Relaxed structures: P3121 GeO2(01-11) on Ia-3 In2O3(100)

3 cells of GeO2(01-11) on 1 of In2O3(100), with [1-101] along [001]; the film is strained by +1.4% and −2.9% in the plane and +1.7% along its normal. The learned potential PET-MAD placed the film on the substrate, for up to three pairs of terminations. DFT then relaxed up to 6 Å on each side of the interface, with the rest of the substrate held and the rest of the film rigid, and the same atoms of each slab alone.

The interface (54 Ge, 64 In and 204 O atoms), relaxed in r2SCAN+rVV10:
322
Lattice="10.1503 0 0 0 10.1503 0 0 0 57.6" pbc="T T F"
O 6.409 3.886 6.919
O 8.836 6.259 6.918
In 5.575 2.577 8.127
In 9.663 7.572 8.127
In 7.619 5.078 8.15
In 2.544 0 8.679
O 3.721 1.761 8.821
O 1.368 8.387 8.818
O 6.556 1.081 9.185
O 8.963 3.626 9.161
O 6.267 6.527 9.158
O 8.681 9.07 9.182
O 1.162 1.143 9.665
O 3.92 9.009 9.671
O 6.185 3.774 9.769
O 9.039 6.376 9.765
In 7.704 2.471 10.43
In 7.526 7.684 10.428
In 5.189 0.315 10.532
In 10.041 9.839 10.532
In 2.545 2.448 10.582
In 9.93 4.764 10.614
In 5.3 5.39 10.61
In 2.536 7.704 10.583
O 3.901 3.886 11.446
O 1.177 6.267 11.448
O 9.044 1.218 11.532
O 6.186 8.935 11.532
O 3.561 1.08 11.838
O 1.169 3.529 11.785
O 3.909 6.622 11.786
O 1.516 9.072 11.838
O 6.309 1.545 11.989
O 8.54 3.906 11.965
O 6.691 6.246 11.963
O 8.921 8.608 11.989
In 7.613 0.001 12.748
In 2.538 5.075 12.694
In 4.769 2.532 13.051
In 9.796 2.534 13.069
In 0.306 7.62 13.053
In 5.43 7.617 13.068
In 2.538 0 13.412
In 7.613 5.076 13.441
O 1.201 1.568 14.17
O 6.276 3.507 14.17
O 8.949 6.643 14.17
O 3.874 8.582 14.17
O 8.582 1.111 14.26
O 3.507 3.964 14.26
O 1.568 6.186 14.26
O 6.643 9.04 14.26
O 3.964 1.201 14.627
O 9.04 3.874 14.627
O 6.186 6.276 14.627
O 1.111 8.949 14.627
In 0 0.34 15.597
In 2.538 2.538 15.597
In 7.613 2.538 15.597
In 5.075 4.735 15.597
In 0 5.415 15.597
In 2.538 7.613 15.597
In 7.613 7.613 15.597
In 5.075 9.81 15.597
O 6.186 1.201 16.566
O 1.111 3.874 16.566
O 3.964 6.276 16.566
O 9.04 8.949 16.566
O 1.568 1.111 16.933
O 6.643 3.964 16.933
O 8.582 6.186 16.933
O 3.507 9.04 16.933
O 8.949 1.568 17.023
O 3.874 3.507 17.023
O 1.201 6.643 17.023
O 6.276 8.582 17.023
In 7.613 0 17.794
In 2.538 5.075 17.794
In 0.34 2.538 18.134
In 5.415 2.538 18.134
In 4.735 7.613 18.134
In 9.81 7.613 18.134
In 2.538 0 18.474
In 7.613 5.075 18.474
O 3.874 1.568 19.245
O 8.949 3.507 19.245
O 6.276 6.643 19.245
O 1.201 8.582 19.245
O 6.643 1.111 19.335
O 1.568 3.964 19.335
O 3.507 6.186 19.335
O 8.582 9.04 19.335
O 1.111 1.201 19.702
O 6.186 3.874 19.702
O 9.04 6.276 19.702
O 3.964 8.949 19.702
In 5.075 0.34 20.672
In 2.538 2.538 20.672
In 7.613 2.538 20.672
In 0 4.735 20.672
In 5.075 5.415 20.672
In 2.538 7.613 20.672
In 7.613 7.613 20.672
In 0 9.81 20.672
O 9.04 1.201 21.641
O 3.964 3.874 21.641
O 1.111 6.276 21.641
O 6.186 8.949 21.641
O 3.507 1.111 22.008
O 8.582 3.964 22.008
O 6.643 6.186 22.008
O 1.568 9.04 22.008
O 6.276 1.568 22.099
O 1.201 3.507 22.099
O 3.874 6.643 22.099
O 8.949 8.582 22.099
In 7.611 0.001 22.845
In 2.538 5.074 22.848
In 4.715 2.522 23.212
In 9.847 2.525 23.215
In 0.356 7.619 23.209
In 5.371 7.633 23.218
In 2.552 10.139 23.547
In 7.612 5.07 23.57
O 1.246 1.569 24.3
O 3.469 3.912 24.337
O 1.594 6.223 24.346
O 3.838 8.572 24.335
O 8.628 1.099 24.361
O 6.262 3.518 24.446
O 8.97 6.606 24.443
O 6.583 9.068 24.357
O 1.101 8.954 24.733
O 3.995 1.183 24.754
O 8.992 3.881 24.833
O 6.222 6.262 24.827
In 7.627 7.746 25.629
In 0.068 0.346 25.745
In 7.59 2.394 25.666
In 4.923 4.763 25.658
In 0.169 5.359 25.666
In 5.013 9.81 25.805
In 2.639 2.419 25.87
In 2.402 7.716 25.882
O 8.982 9.012 26.533
O 3.844 6.278 26.599
O 6.281 1.114 26.661
O 1.15 3.808 26.653
O 1.49 1.075 27.091
O 3.981 3.58 27.07
O 1.129 6.503 27.132
O 3.581 9.005 27.132
O 8.879 1.706 27.207
O 6.351 8.489 27.171
In 7.668 10.118 27.722
In 2.547 5.024 27.832
In 4.724 7.526 28.058
In 0.384 2.495 28.175
O 5.849 5.881 28.661
O 2.198 3.162 29.08
O 9.797 4.065 29.361
O 3.174 6.851 29.401
O 8.322 9.742 29.601
O 0.664 8 30.116
Ge 6.468 5.834 30.249
O 0.624 0.737 30.399
O 3.981 1.021 30.423
Ge 3.173 2.615 30.36
O 7.526 7.243 30.445
Ge 9.794 9.396 30.411
O 4.267 3.952 30.577
O 7.277 4.343 30.667
Ge 2.203 7.429 30.711
Ge 9.005 4.182 30.862
O 5.874 9.296 31.52
O 5.314 6.198 31.57
Ge 7.433 8.412 31.719
Ge 4.977 0.589 31.773
Ge 0.615 1.783 31.829
O 2.176 2.555 31.837
O 9.288 2.702 31.826
Ge 3.929 5.177 31.779
O 2.355 5.991 31.766
O 2.703 8.778 31.835
O 9.445 5.527 31.943
O 9.017 9.132 31.994
O 5.85 2.027 32.151
O 0.611 0.807 33.28
O 3.964 4.299 33.3
O 7.281 7.59 33.261
O 4.08 0.262 33.522
Ge 10.083 5.535 33.547
Ge 3.205 8.76 33.5
Ge 6.766 2.182 33.618
O 7.768 0.768 33.67
O 7.496 3.737 33.687
O 0.959 4.123 33.718
O 0.766 7.075 33.725
O 4.319 7.468 33.741
Ge 9.378 0.654 34.33
Ge 2.582 4.063 34.323
Ge 5.957 7.42 34.342
O 5.641 2.173 34.968
O 9.024 5.556 34.968
O 2.257 8.939 34.968
Ge 4.092 1.386 35.087
O 2.73 2.483 35.078
Ge 7.475 4.769 35.087
O 6.114 5.866 35.078
Ge 0.708 8.153 35.087
O 9.497 9.249 35.078
O 9.423 1.969 35.489
O 2.656 5.352 35.489
O 6.039 8.736 35.489
O 4.062 0.612 36.647
O 7.445 3.995 36.647
O 0.678 7.378 36.647
O 1.186 0.654 37.028
Ge 0.079 2.011 37.033
O 4.57 4.038 37.028
Ge 3.462 5.394 37.033
O 7.953 7.421 37.028
Ge 6.846 8.778 37.033
O 7.62 0.184 37.15
O 0.853 3.567 37.15
O 4.236 6.95 37.15
Ge 2.747 0.513 37.792
Ge 6.13 3.897 37.792
Ge 9.513 7.28 37.792
O 9.176 2.021 38.433
O 2.409 5.404 38.433
O 5.792 8.788 38.433
O 6.265 2.331 38.543
O 9.649 5.715 38.543
O 2.882 9.098 38.543
Ge 7.626 1.235 38.552
Ge 0.86 4.618 38.552
Ge 4.243 8.001 38.552
O 2.807 1.817 38.953
O 6.191 5.201 38.953
O 9.574 8.584 38.953
O 7.597 0.46 40.111
O 0.83 3.844 40.111
O 4.213 7.227 40.111
O 4.721 0.503 40.493
Ge 3.614 1.859 40.497
O 8.105 3.887 40.493
Ge 6.997 5.243 40.497
O 1.338 7.27 40.493
Ge 0.23 8.626 40.497
O 1.004 0.032 40.615
O 4.388 3.416 40.615
O 7.771 6.799 40.615
Ge 6.281 0.362 41.257
Ge 9.665 3.745 41.257
Ge 2.898 7.129 41.257
O 2.56 1.87 41.897
O 5.944 5.253 41.897
O 9.327 8.636 41.897
Ge 1.011 1.083 42.017
O 9.8 2.18 42.008
Ge 4.394 4.466 42.017
O 3.033 5.563 42.008
Ge 7.778 7.85 42.017
O 6.417 8.946 42.008
O 6.342 1.666 42.418
O 9.726 5.049 42.418
O 2.959 8.432 42.418
O 0.981 0.309 43.576
O 4.365 3.692 43.576
O 7.748 7.075 43.576
O 8.256 0.352 43.957
Ge 7.149 1.708 43.962
O 1.489 3.735 43.957
Ge 0.382 5.091 43.962
O 4.873 7.118 43.957
Ge 3.765 8.475 43.962
O 7.923 3.264 44.079
O 1.156 6.648 44.079
O 4.539 10.031 44.079
Ge 9.82 0.235 44.717
Ge 3.053 3.618 44.717
Ge 6.436 7.002 44.717
O 3.076 1.969 45.29
O 6.459 5.352 45.29
O 9.843 8.736 45.29
Ge 4.437 0.946 45.449
Ge 7.821 4.33 45.449
Ge 1.054 7.713 45.449
O 6.09 1.682 45.479
O 9.474 5.066 45.479
O 2.707 8.449 45.479
O 9.955 1.453 45.932
O 3.188 4.837 45.932
O 6.572 8.22 45.932
O 4.374 0.084 46.952
O 7.758 3.468 46.952
O 0.991 6.851 46.952
Ge 6.424 2.446 47.391
O 4.833 3.096 47.411
Ge 9.808 5.83 47.391
O 8.216 6.479 47.411
Ge 3.041 9.213 47.391
O 1.449 9.863 47.411
Ge 0.592 1.282 47.516
Ge 3.975 4.666 47.516
Ge 7.359 8.049 47.516
O 1.718 2.573 47.734
O 5.101 5.957 47.734
O 8.484 9.34 47.734
O 6.73 1.238 48.507
O 10.113 4.621 48.507
O 3.346 8.005 48.507
O 9.565 1.42 48.757
O 2.798 4.803 48.757
O 6.181 8.186 48.757
Ge 8.219 0.326 49.121
Ge 1.452 3.71 49.121
Ge 4.835 7.093 49.121
O 1.244 3.13 50.655
O 4.627 6.514 50.655
O 8.01 9.897 50.655

The strained slab of P3121 GeO2(01-11) alone (54 Ge and 108 O atoms), relaxed in r2SCAN+rVV10:
162
Lattice="10.1503 0 0 0 10.1503 0 0 0 35.84" pbc="T T F"
O 5.586 5.879 6.847
O 2.035 2.271 6.892
Ge 2.883 2.471 8.27
Ge 6.204 5.905 8.356
O 7.968 9.447 8.474
O 3.874 0.929 8.736
O 3.99 3.795 8.678
O 0.546 7.877 8.651
O 0.488 0.559 8.789
O 6.999 4.27 8.914
O 7.501 6.917 8.988
Ge 9.629 9.318 8.956
Ge 5.167 0.616 9.748
O 5.053 6.118 9.781
O 1.933 2.693 9.851
Ge 3.78 4.979 9.905
O 2.164 5.81 9.923
Ge 1.558 7.409 9.945
Ge 0.504 1.775 10.032
O 9.066 2.57 10.032
Ge 8.28 4.106 9.971
Ge 7.448 8.369 9.953
O 5.805 9.235 10.131
O 5.918 2.028 10.43
O 9.328 5.408 10.447
O 2.502 8.767 10.465
O 9.127 8.874 10.605
O 3.88 4.239 11.523
O 0.581 0.951 11.599
O 7.248 7.506 11.556
O 4.114 0.309 12.016
Ge 6.717 2.074 11.967
O 7.485 3.704 11.966
Ge 10.119 5.449 11.985
O 0.797 7.037 11.983
Ge 3.356 8.863 11.983
O 7.772 0.724 12.058
O 0.968 4.058 12.132
O 4.311 7.45 12.163
Ge 9.406 0.644 12.667
Ge 2.626 4.034 12.683
Ge 5.982 7.419 12.671
O 5.647 2.159 13.337
O 9.031 5.543 13.337
O 2.264 8.926 13.337
O 2.737 2.469 13.447
O 6.12 5.853 13.447
O 9.504 9.236 13.447
Ge 4.098 1.373 13.456
Ge 7.481 4.756 13.456
Ge 0.715 8.14 13.456
O 9.429 1.956 13.857
O 2.662 5.339 13.857
O 6.046 8.722 13.857
O 4.068 0.598 15.015
O 7.452 3.982 15.015
O 0.685 7.365 15.015
O 1.193 0.641 15.397
Ge 0.085 1.998 15.402
O 4.576 4.025 15.397
Ge 3.469 5.381 15.402
O 7.96 7.408 15.397
Ge 6.852 8.764 15.402
O 7.626 0.171 15.519
O 0.859 3.554 15.519
O 4.243 6.937 15.519
Ge 2.753 0.5 16.161
Ge 6.136 3.884 16.161
Ge 9.52 7.267 16.161
O 9.182 2.008 16.802
O 2.415 5.391 16.802
O 5.799 8.775 16.802
Ge 7.633 1.221 16.921
O 6.272 2.318 16.912
Ge 0.866 4.605 16.921
O 9.655 5.701 16.912
Ge 4.25 7.988 16.921
O 2.888 9.085 16.912
O 2.814 1.804 17.322
O 6.197 5.188 17.322
O 9.581 8.571 17.322
O 7.603 0.447 18.48
O 0.836 3.83 18.48
O 4.22 7.214 18.48
O 4.728 0.49 18.862
Ge 3.62 1.846 18.866
O 8.111 3.873 18.862
Ge 7.003 5.23 18.866
O 1.344 7.257 18.862
Ge 0.237 8.613 18.866
O 1.011 0.019 18.984
O 4.394 3.403 18.984
O 7.778 6.786 18.984
Ge 6.288 0.349 19.626
Ge 9.671 3.732 19.626
Ge 2.904 7.116 19.626
O 2.567 1.857 20.266
O 5.95 5.24 20.266
O 9.334 8.623 20.266
Ge 1.018 1.07 20.386
O 9.807 2.167 20.377
Ge 4.401 4.453 20.386
O 3.04 5.55 20.377
Ge 7.784 7.837 20.386
O 6.423 8.933 20.377
O 6.349 1.653 20.787
O 9.732 5.036 20.787
O 2.965 8.419 20.787
O 0.988 0.296 21.945
O 4.371 3.679 21.945
O 7.755 7.062 21.945
O 8.263 0.339 22.326
Ge 7.155 1.695 22.331
O 1.496 3.722 22.326
Ge 0.388 5.078 22.331
O 4.879 7.105 22.326
Ge 3.772 8.461 22.331
O 7.929 3.251 22.448
O 1.162 6.634 22.448
O 4.546 10.018 22.448
Ge 9.826 0.222 23.086
Ge 3.06 3.605 23.086
Ge 6.443 6.989 23.086
O 3.082 1.956 23.659
O 6.466 5.339 23.659
O 9.849 8.723 23.659
Ge 4.444 0.933 23.818
O 6.097 1.669 23.848
Ge 7.827 4.316 23.818
O 9.48 5.053 23.848
Ge 1.06 7.7 23.818
O 2.713 8.436 23.848
O 9.962 1.44 24.301
O 3.195 4.824 24.301
O 6.578 8.207 24.301
O 4.381 0.071 25.321
O 7.764 3.455 25.321
O 0.997 6.838 25.321
Ge 6.431 2.433 25.76
O 4.839 3.083 25.781
Ge 9.814 5.817 25.76
O 8.223 6.466 25.781
Ge 3.047 9.2 25.76
O 1.456 9.85 25.781
Ge 0.598 1.269 25.885
Ge 3.982 4.653 25.885
Ge 7.365 8.036 25.885
O 1.724 2.56 26.103
O 5.107 5.944 26.103
O 8.491 9.327 26.103
O 6.736 1.225 26.876
O 10.12 4.608 26.876
O 3.353 7.992 26.876
O 9.571 1.407 27.126
O 2.804 4.79 27.126
O 6.188 8.173 27.126
Ge 8.225 0.313 27.49
Ge 1.458 3.697 27.49
Ge 4.842 7.08 27.49
O 1.25 3.117 29.024
O 4.633 6.501 29.024
O 8.017 9.884 29.024

The interface (54 Ge, 64 In and 204 O atoms), relaxed in r2SCAN+rVV10:
322
Lattice="10.1503 0 0 0 10.1503 0 0 0 60.48" pbc="T T F"
O 9.063 6.175 7.876
In 9.81 7.582 9.084
In 8.007 5.124 9.293
In 4.911 7.549 9.402
O 1.586 8.314 9.528
In 2.464 0.05 9.616
O 6.762 7.004 9.636
O 3.758 1.6 9.98
O 9.254 3.575 10.091
O 6.848 0.972 10.175
O 3.711 6.112 10.182
O 8.887 9.05 10.172
O 6.502 4.15 10.364
O 4.015 9.008 10.482
O 1.096 1.173 10.625
O 9.12 6.37 10.755
In 7.719 2.528 11.202
In 5.231 0.528 11.316
In 2.558 7.486 11.429
In 2.567 2.405 11.547
In 5.186 5.231 11.515
In 7.685 7.775 11.479
In 10.044 4.728 11.627
In 10.078 9.917 11.6
O 3.969 3.799 12.418
O 1.167 6.225 12.437
O 6.163 8.992 12.397
O 9.011 1.278 12.49
O 6.661 6.248 12.735
O 1.588 8.976 12.682
O 3.58 1.018 12.797
O 1.238 3.496 12.79
O 6.303 1.668 12.858
O 8.538 3.937 12.861
O 3.912 6.586 12.883
O 8.939 8.676 13.015
In 7.537 0.091 13.66
In 2.576 5.068 13.669
In 4.767 2.494 14.017
In 9.784 2.545 14.015
In 0.34 7.61 13.998
In 5.429 7.638 13.966
In 7.593 5.089 14.333
In 2.547 10.12 14.323
O 1.201 1.568 15.096
O 6.276 3.507 15.096
O 8.949 6.643 15.096
O 3.874 8.582 15.096
O 8.582 1.111 15.186
O 3.507 3.964 15.186
O 1.568 6.186 15.186
O 6.643 9.04 15.186
O 3.964 1.201 15.553
O 9.04 3.874 15.553
O 6.186 6.276 15.553
O 1.111 8.949 15.553
In 0 0.34 16.523
In 2.538 2.538 16.523
In 7.613 2.538 16.523
In 5.075 4.735 16.523
In 0 5.415 16.523
In 2.538 7.613 16.523
In 7.613 7.613 16.523
In 5.075 9.81 16.523
O 6.186 1.201 17.492
O 1.111 3.874 17.492
O 3.964 6.276 17.492
O 9.04 8.949 17.492
O 1.568 1.111 17.859
O 8.949 1.568 17.95
O 3.874 3.507 17.95
O 6.643 3.964 17.859
O 8.582 6.186 17.859
O 1.201 6.643 17.95
O 6.276 8.582 17.95
O 3.507 9.04 17.859
In 7.613 0 18.72
In 2.538 5.075 18.72
In 0.34 2.538 19.06
In 5.415 2.538 19.06
In 4.735 7.613 19.06
In 9.81 7.613 19.06
In 2.538 0 19.401
In 7.613 5.075 19.401
O 3.874 1.568 20.171
O 8.949 3.507 20.171
O 6.276 6.643 20.171
O 1.201 8.582 20.171
O 6.643 1.111 20.261
O 1.568 3.964 20.261
O 3.507 6.186 20.261
O 8.582 9.04 20.261
O 1.111 1.201 20.628
O 6.186 3.874 20.628
O 9.04 6.276 20.628
O 3.964 8.949 20.628
In 5.075 0.34 21.598
In 2.538 2.538 21.598
In 7.613 2.538 21.598
In 0 4.735 21.598
In 5.075 5.415 21.598
In 2.538 7.613 21.598
In 7.613 7.613 21.598
In 0 9.81 21.598
O 9.04 1.201 22.568
O 3.964 3.874 22.568
O 1.111 6.276 22.568
O 6.186 8.949 22.568
O 3.507 1.111 22.935
O 8.582 3.964 22.935
O 6.643 6.186 22.935
O 1.568 9.04 22.935
O 6.276 1.568 23.025
O 1.201 3.507 23.025
O 3.874 6.643 23.025
O 8.949 8.582 23.025
In 7.605 0.026 23.801
In 2.556 5.067 23.799
In 9.82 2.541 24.131
In 0.353 7.613 24.137
In 5.38 7.651 24.121
In 4.727 2.513 24.162
In 7.614 5.087 24.469
In 2.586 10.116 24.483
O 1.219 1.563 25.215
O 6.278 3.536 25.206
O 3.846 8.544 25.244
O 8.582 1.178 25.349
O 1.579 6.188 25.279
O 6.557 9.123 25.286
O 3.48 3.915 25.377
O 8.944 6.629 25.356
O 1.117 8.95 25.628
O 4.009 1.179 25.737
O 9.072 3.908 25.726
O 6.217 6.319 25.658
In 0.034 0.302 26.618
In 5.059 4.834 26.618
In 0.114 5.406 26.595
In 7.561 7.747 26.553
In 2.533 2.433 26.703
In 7.61 2.58 26.67
In 2.469 7.712 26.807
In 4.99 9.679 26.826
O 8.99 8.986 27.395
O 3.841 6.217 27.528
O 6.222 1.111 27.714
O 1.021 3.833 27.825
O 6.575 4.015 27.914
O 1.48 1.073 27.988
O 1.032 6.617 28.003
O 3.338 9.207 27.977
O 6.342 8.501 28.092
O 3.681 3.427 28.23
O 8.794 1.654 28.25
In 2.464 5.203 28.657
In 7.709 9.963 28.706
In 5.413 2.615 28.867
In 0.355 2.329 29.141
O 8.945 9.466 30.316
O 5.616 1.886 30.74
O 2.396 5.201 30.697
O 0.29 2.828 31.142
Ge 2.261 6.209 32.019
Ge 8.959 9.692 31.978
Ge 5.585 2.781 32.168
O 0.859 7.252 32.205
O 3.736 7.19 32.333
O 7.554 0.552 32.369
O 7.103 3.683 32.407
O 4.256 3.893 32.356
O 0.259 0.313 32.634
Ge 0.47 2.043 32.64
O 8.688 8.357 33.147
O 2.026 2.312 33.469
O 2.122 5.247 33.516
O 9.036 5.512 33.461
Ge 9.829 7.096 33.465
Ge 6.428 0.343 33.64
O 5.387 1.731 33.581
Ge 3.011 3.753 33.565
O 5.58 8.944 33.594
Ge 7.515 4.741 33.677
Ge 4.013 8.228 33.651
O 9.383 2.601 33.847
O 6.13 5.755 34.032
O 2.619 9.175 34.043
O 3.836 3.785 35.127
O 0.404 7.192 35.082
O 7.266 0.432 35.176
O 4.343 7.375 35.448
Ge 9.461 3.156 35.467
O 7.792 4.001 35.488
Ge 5.996 6.622 35.526
Ge 2.493 10.053 35.542
O 0.961 0.708 35.641
O 3.927 0.868 35.671
O 0.616 4.266 35.685
O 7.367 7.659 35.659
Ge 4.006 2.502 36.269
Ge 0.622 5.914 36.25
Ge 7.407 9.281 36.3
O 9.271 2.184 36.912
O 5.887 5.568 36.912
O 2.504 8.951 36.912
Ge 10.057 0.635 37.031
O 5.577 2.657 37.023
Ge 6.674 4.019 37.031
O 2.194 6.041 37.023
Ge 3.291 7.402 37.031
O 8.961 9.424 37.023
O 2.708 2.583 37.433
O 9.475 5.966 37.433
O 6.091 9.35 37.433
O 0.682 0.605 38.591
O 7.448 3.989 38.591
O 4.065 7.372 38.591
Ge 6.049 0.006 38.977
O 7.405 1.113 38.972
Ge 2.666 3.389 38.977
O 4.022 4.497 38.972
Ge 9.433 6.773 38.977
O 0.639 7.88 38.972
O 4.493 0.78 39.094
O 1.109 4.163 39.094
O 7.876 7.547 39.094
Ge 7.547 2.673 39.736
Ge 4.163 6.057 39.736
Ge 0.78 9.44 39.736
O 2.655 2.336 40.377
O 9.422 5.719 40.377
O 6.039 9.103 40.377
Ge 3.442 0.787 40.496
O 9.112 2.809 40.487
Ge 0.059 4.17 40.496
O 5.729 6.192 40.487
Ge 6.825 7.553 40.496
O 2.345 9.576 40.487
O 6.243 2.734 40.897
O 2.859 6.118 40.897
O 9.626 9.501 40.897
O 4.216 0.757 42.055
O 0.833 4.14 42.055
O 7.6 7.524 42.055
Ge 9.584 0.157 42.441
O 0.79 1.265 42.437
Ge 6.201 3.541 42.441
O 7.557 4.648 42.437
Ge 2.817 6.924 42.441
O 4.173 8.032 42.437
O 8.028 0.931 42.559
O 4.644 4.315 42.559
O 1.261 7.698 42.559
Ge 0.931 2.825 43.201
Ge 7.698 6.208 43.201
Ge 4.314 9.592 43.201
O 6.19 2.487 43.841
O 2.807 5.871 43.841
O 9.574 9.254 43.841
Ge 6.977 0.938 43.961
O 2.497 2.96 43.952
Ge 3.594 4.321 43.961
O 9.264 6.344 43.952
Ge 0.21 7.705 43.961
O 5.88 9.727 43.952
O 9.778 2.886 44.362
O 6.394 6.269 44.362
O 3.011 9.653 44.362
O 7.751 0.908 45.52
O 4.368 4.292 45.52
O 0.985 7.675 45.52
Ge 2.969 0.309 45.906
O 4.325 1.416 45.901
Ge 9.736 3.692 45.906
O 0.942 4.8 45.901
Ge 6.352 7.075 45.906
O 7.708 8.183 45.901
O 1.412 1.083 46.024
O 8.179 4.466 46.024
O 4.796 7.85 46.024
Ge 4.442 2.98 46.661
Ge 1.058 6.364 46.661
Ge 7.825 9.747 46.661
O 6.091 3.003 47.234
O 2.708 6.386 47.234
O 9.475 9.77 47.234
Ge 0.347 0.981 47.393
O 9.761 2.634 47.423
Ge 7.114 4.364 47.393
O 6.378 6.017 47.423
Ge 3.731 7.748 47.393
O 2.994 9.401 47.423
O 3.223 3.115 47.876
O 9.99 6.499 47.876
O 6.607 9.882 47.876
O 1.209 0.918 48.896
O 7.976 4.301 48.896
O 4.592 7.684 48.896
Ge 8.997 2.968 49.335
Ge 5.614 6.351 49.335
Ge 2.23 9.735 49.335
O 8.348 1.376 49.356
O 4.964 4.76 49.356
O 1.581 8.143 49.356
Ge 6.777 0.519 49.46
Ge 3.394 3.902 49.46
Ge 0.011 7.286 49.46
O 5.487 1.644 49.678
O 2.103 5.028 49.678
O 8.87 8.411 49.678
O 0.055 3.273 50.451
O 6.822 6.657 50.451
O 3.439 10.04 50.451
O 3.257 2.725 50.701
O 10.024 6.108 50.701
O 6.64 9.492 50.701
Ge 4.35 1.379 51.065
Ge 0.967 4.762 51.065
Ge 7.734 8.146 51.065
O 4.93 1.17 52.599
O 1.546 4.554 52.599
O 8.313 7.937 52.599
